Relaxed surfaces of BaAlGaTe4 (P4/nbm)

Miller indices refer to the conventional cell with roughly a = 8.5 Å, c = 6.7 Å. A slab's termination, or an adsorbate's site, needn't be the most stable one. Unless it was free, the lattice is the bulk crystal's, which may come from another functional.

A (100) slab (2 Al, 2 Ba, 2 Ga and 8 Te atoms), relaxed in RPBE with the first 7 atoms held:
14
Lattice="6.8773 0 0 0 8.8785 0 0 0 23.1508" pbc="T T F"
Te 5.181 5.125 6.555
Te 1.696 8.193 6.555
Al 0 6.659 7.903
Ga 3.439 6.659 7.899
Ba 0 2.22 8.417
Te 1.696 5.215 9.412
Te 5.182 8.103 9.412
Te 1.691 0.77 11.229
Te 5.186 3.659 11.232
Ba 0.001 6.654 12.23
Al 0 2.217 12.747
Ga 3.439 2.209 12.732
Te 5.178 0.688 14.091
Te 1.705 3.748 14.085
